Relaxed crystal structures

Bi2AlO5 (P4/mmm), relaxed in r2SCAN+rVV10:
{"group": "P4/mmm", "cell": {"a": 3.599, "c": 8.166}, "sites": [["Bi", "2g", 0, 0, 0.2499], ["Al", "1c", 0.5, 0.5, 0], ["O", "1b", 0, 0, 0.5], ["O", "2f", 0, 0.5, 0], ["O", "2h", 0.5, 0.5, 0.2415]]}

Bi2AlO5 (C2/c), relaxed in r2SCAN+rVV10:
{"group": "C2/c", "cell": {"a": 32.789, "b": 4.967, "c": 5.694, "beta": 96.45}, "sites": [["Bi", "4e", 0, 0.2942, 0.25], ["Bi", "8f", 0.1573, 0.2809, 0.3513], ["Bi", "4c", 0.25, 0.25, 0], ["Al", "8f", 0.0792, 0.1993, 0.6713], ["O", "8f", 0.0347, 0.3995, 0.6112], ["O", "8f", 0.079, -0.0128, -0.0888], ["O", "8f", 0.1239, 0.3966, 0.6684], ["O", "8f", 0.1924, 0.4152, 0.0381], ["O", "8f", 0.2242, 0.0609, 0.6879]]}

Bi2AlO5 (Cc), relaxed in r2SCAN+rVV10:
{"group": "Cc", "cell": {"a": 30.365, "b": 5.154, "c": 5.264, "beta": 95.98}, "sites": [["Bi", "4a", 0, 0.2552, 0], ["Bi", "4a", 0.9012, 0.2833, 0.3949], ["Bi", "4a", 0.0985, 0.2425, 0.5955], ["Bi", "4a", 0.247, 0.2368, 0.7296], ["Al", "4a", 0.1657, 0.2566, 0.1268], ["Al", "4a", 0.3116, 0.2471, 0.2378], ["O", "4a", 0.9417, 0.4372, 0.0938], ["O", "4a", 0.9702, 0.067, 0.6763], ["O", "4a", 0.024, 0.3974, 0.3578], ["O", "4a", 0.066, 0.1432, 0.9803], ["O", "4a", 0.1454, 0.9927, 0.8541], ["O", "4a", 0.1525, 0.5078, 0.3635], ["O", "4a", 0.2238, 0.2148, 0.1482], ["O", "4a", 0.2923, -0.0152, 0.9798], ["O", "4a", 0.3011, 0.523, 0.4569], ["O", "4a", 0.3687, 0.1559, 0.2603]]}

Bi2AlO5 (P1), relaxed in r2SCAN+rVV10:
{"group": "P1", "cell": {"a": 14.724, "b": 4.995, "c": 5.655, "alpha": 90.03, "beta": 93.28, "gamma": 86.23}, "sites": [["Al", "1a", 0, 0.667, 0], ["Al", "1a", 0.0074, 0.6721, 0.4997], ["Al", "1a", -0.0013, 0.1648, 0.2505], ["Al", "1a", 0.0054, 0.1662, 0.7509], ["O", "1a", 0.0741, 0.9895, 0.015], ["O", "1a", 0.0739, 0.9927, 0.5151], ["O", "1a", 0.0726, 0.4777, 0.2555], ["O", "1a", 0.075, 0.5021, 0.7591], ["O", "1a", 0.9378, 0.3388, -0.0141], ["O", "1a", 0.9397, 0.3556, 0.4916], ["O", "1a", 0.9403, 0.8426, 0.244], ["O", "1a", 0.9399, 0.8482, 0.7422], ["Bi", "1a", 0.2031, 0.2153, 0.296], ["Bi", "1a", 0.2012, 0.7391, 0.7993], ["O", "1a", 0.2537, 0.3566, -0.0397], ["O", "1a", 0.2528, 0.5783, 0.4589], ["O", "1a", 0.3305, 0.0212, 0.6109], ["O", "1a", 0.3305, 0.8823, 0.1104], ["Bi", "1a", 0.3916, 0.1893, -0.0799], ["Bi", "1a", 0.3912, 0.6905, 0.4205], ["O", "1a", 0.429, 0.333, 0.2549], ["O", "1a", 0.4293, 0.5317, 0.7543], ["O", "1a", 0.5209, 0.0336, 0.8715], ["O", "1a", 0.5209, 0.7951, 0.3721], ["Bi", "1a", 0.6001, 0.1294, 0.5137], ["Bi", "1a", 0.601, 0.6705, 0.0147], ["O", "1a", 0.6758, 0.948, 0.2257], ["O", "1a", 0.6765, 0.8275, 0.7285], ["O", "1a", 0.7472, 0.4613, 0.145], ["O", "1a", 0.7462, 0.2841, 0.6442], ["Bi", "1a", 0.7944, 0.1018, -0.0248], ["Bi", "1a", 0.7958, 0.6216, 0.4792]]}

Bi2AlO5 (P-1), relaxed in r2SCAN+rVV10:
{"group": "P-1", "cell": {"a": 29.599, "b": 5.033, "c": 5.635, "alpha": 90.09, "beta": 93.02, "gamma": 85.87}, "sites": [["Bi", "1a", 0, 0, 0], ["Bi", "1g", 0, 0.5, 0.5], ["Bi", "1d", 0.5, 0, 0], ["Bi", "1h", 0.5, 0.5, 0.5], ["Bi", "2i", 0.1, 0.9409, 0.5995], ["Bi", "2i", 0.1004, 0.477, 0.1003], ["Bi", "2i", 0.1955, 0.8997, 0.068], ["Bi", "2i", 0.196, 0.4367, 0.5709], ["Bi", "2i", 0.4046, 0.0274, 0.3711], ["Bi", "2i", 0.402, 0.5608, 0.8729], ["Al", "2i", 0.3051, 0.4697, 0.0897], ["Al", "2i", 0.3079, 0.4752, 0.5906], ["Al", "2i", 0.3038, 0.9724, 0.3381], ["Al", "2i", 0.3073, 0.9701, 0.8401], ["O", "2i", 0.0252, 0.1567, 0.3199], ["O", "2i", 0.025, 0.3219, 0.8194], ["O", "2i", 0.0665, 0.8423, 0.9543], ["O", "2i", 0.0667, 0.6012, 0.4553], ["O", "2i", 0.1431, 0.7435, 0.3133], ["O", "2i", 0.1435, 0.6414, 0.8152], ["O", "2i", 0.1743, 0.2542, 0.2445], ["O", "2i", 0.174, 0.1031, 0.7435], ["O", "2i", 0.2769, 0.1498, 0.0766], ["O", "2i", 0.2781, 0.1569, 0.5843], ["O", "2i", 0.2781, 0.6506, 0.3344], ["O", "2i", 0.2777, 0.655, 0.8338], ["O", "2i", 0.3453, 0.8031, 0.1051], ["O", "2i", 0.3454, 0.7945, 0.6097], ["O", "2i", 0.3434, 0.2868, 0.3451], ["O", "2i", 0.345, 0.3142, 0.848], ["O", "2i", 0.4333, 0.1666, 0.0384], ["O", "2i", 0.4331, 0.3896, 0.5345], ["O", "2i", 0.4749, 0.8394, 0.6812], ["O", "2i", 0.475, 0.6829, 0.1824]]}

Bi2AlO5 (Pmc21), relaxed in r2SCAN+rVV10:
{"group": "Pmc2_1", "cell": {"a": 6.043, "b": 8.326, "c": 8.408}, "sites": [["Al", "4c", 0.2458, 0.765, 0.5], ["Bi", "2a", 0, 0.8954, 0.1506], ["Bi", "2a", 0, 0.5792, 0.8492], ["Bi", "2b", 0.5, 0.1143, 0.3266], ["Bi", "2b", 0.5, 0.4032, 0.6485], ["O", "4c", 0.2739, 0.2291, 0.4713], ["O", "2a", 0, 0.8852, 0.4206], ["O", "2a", 0, 0.6326, 0.5939], ["O", "2b", 0.5, 0.8719, 0.3895], ["O", "2b", 0.5, 0.6763, 0.6238], ["O", "4c", 0.2467, 0.0825, 0.1634], ["O", "4c", 0.2518, 0.3855, 0.834]]}

Bi2AlO5 (P21), relaxed in r2SCAN+rVV10:
{"group": "P2_1", "cell": {"a": 29.538, "b": 5.64, "c": 4.995, "beta": 93.65}, "sites": [["Bi", "2a", 0.0503, 0.0007, 0.0167], ["Bi", "2a", 0.0497, 0.506, 0.5206], ["Bi", "2a", 0.2521, 0.2679, 0.9143], ["Bi", "2a", 0.2521, 0.7722, 0.3923], ["Bi", "2a", 0.345, 0.8614, 0.9436], ["Bi", "2a", 0.3446, 0.3614, 0.437], ["Bi", "2a", 0.451, 0.4293, -0.0024], ["Bi", "2a", 0.451, 0.9293, 0.4648], ["Al", "2a", 0.1496, -0.0004, 0.4583], ["Al", "2a", 0.1533, 0.4979, 0.4545], ["Al", "2a", 0.1492, 0.2508, 0.9641], ["Al", "2a", 0.1526, 0.7501, 0.9609], ["O", "2a", 0.0256, 0.1716, 0.6513], ["O", "2a", 0.0249, 0.6694, 0.8678], ["O", "2a", 0.1167, 0.9942, 0.7927], ["O", "2a", 0.1178, 0.4987, 0.7708], ["O", "2a", 0.1183, 0.2527, 0.2851], ["O", "2a", 0.1181, 0.7517, 0.2785], ["O", "2a", 0.1849, 0.0039, 0.1383], ["O", "2a", 0.1847, 0.5021, 0.133], ["O", "2a", 0.1841, 0.2439, 0.6496], ["O", "2a", 0.1849, 0.7487, 0.6282], ["O", "2a", 0.2752, 0.9213, 0.7751], ["O", "2a", 0.2746, 0.4215, 0.5493], ["O", "2a", 0.3116, 0.565, 0.1123], ["O", "2a", 0.3116, 0.0624, 0.2443], ["O", "2a", 0.3594, 0.1984, 0.8028], ["O", "2a", 0.36, 0.697, 0.5904], ["O", "2a", 0.4075, 0.783, 0.103], ["O", "2a", 0.407, 0.2819, 0.3245], ["O", "2a", 0.4843, 0.1086, 0.1606], ["O", "2a", 0.4841, 0.6078, 0.3278]]}

Bi2AlO5 (P1), relaxed in r2SCAN+rVV10:
{"group": "P1", "cell": {"a": 14.29, "b": 5.081, "c": 5.697, "alpha": 90.03, "beta": 87.89, "gamma": 86.03}, "sites": [["Al", "1a", 0, 0.667, 0], ["Al", "1a", 0.002, 0.668, 0.501], ["Al", "1a", 0.9942, 0.163, 0.2509], ["Al", "1a", 0.0082, 0.1676, 0.7508], ["O", "1a", 0.0754, 0.9908, 0.9984], ["O", "1a", 0.0767, 0.9864, 0.4991], ["O", "1a", 0.0738, 0.4776, 0.24], ["O", "1a", 0.0763, 0.5057, 0.7406], ["O", "1a", 0.9378, 0.3463, 0.0027], ["O", "1a", 0.9392, 0.3452, 0.5106], ["O", "1a", 0.9376, 0.8398, 0.2571], ["O", "1a", 0.9379, 0.8509, 0.7567], ["Bi", "1a", 0.2044, 0.2203, 0.2404], ["Bi", "1a", 0.204, 0.7362, 0.7403], ["O", "1a", 0.2574, 0.3526, 0.8916], ["O", "1a", 0.2573, 0.5791, 0.3915], ["O", "1a", 0.3405, 0.0174, 0.5268], ["O", "1a", 0.3412, 0.8794, 0.0248], ["Bi", "1a", 0.3986, 0.1863, 0.8223], ["Bi", "1a", 0.3986, 0.6905, 0.3219], ["O", "1a", 0.436, 0.341, 0.1411], ["O", "1a", 0.4367, 0.5188, 0.6393], ["O", "1a", 0.5378, 0.0555, 0.7729], ["O", "1a", 0.5377, 0.7667, 0.272], ["Bi", "1a", 0.596, 0.1719, 0.3824], ["Bi", "1a", 0.5964, 0.6292, 0.8819], ["O", "1a", 0.688, 0.3361, 0.0963], ["O", "1a", 0.6878, 0.4317, 0.5933], ["O", "1a", 0.7209, 0.8131, 0.9871], ["O", "1a", 0.7213, 0.941, 0.4862], ["Bi", "1a", 0.7851, 0.1248, 0.7963], ["Bi", "1a", 0.7826, 0.5997, 0.2976]]}

Bi2AlO5 (P21), relaxed in r2SCAN+rVV10:
{"group": "P2_1", "cell": {"a": 7.955, "b": 5.224, "c": 10.609, "beta": 100.49}, "sites": [["Bi", "2a", 0.0786, 0, 0.4028], ["Bi", "2a", 0.2232, 0.0343, 0.7736], ["Bi", "2a", 0.2977, 0.5193, 0.218], ["Bi", "2a", 0.3778, 0.5328, 0.579], ["Al", "2a", 0.0614, 0.0474, 0.0804], ["Al", "2a", 0.4804, 0.0452, 0.0848], ["O", "2a", 0.003, 0.3796, 0.7905], ["O", "2a", 0.0267, 0.853, 0.9451], ["O", "2a", 0.1258, 0.2196, 0.5818], ["O", "2a", 0.1453, 0.7245, 0.6032], ["O", "2a", 0.1661, 0.3557, 0.3493], ["O", "2a", 0.2818, 0.1167, 0.1277], ["O", "2a", 0.3118, 0.8267, 0.3995], ["O", "2a", 0.3906, 0.3847, 0.7868], ["O", "2a", 0.4449, 0.8492, 0.9491], ["O", "2a", 0.4581, 0.8989, 0.676]]}
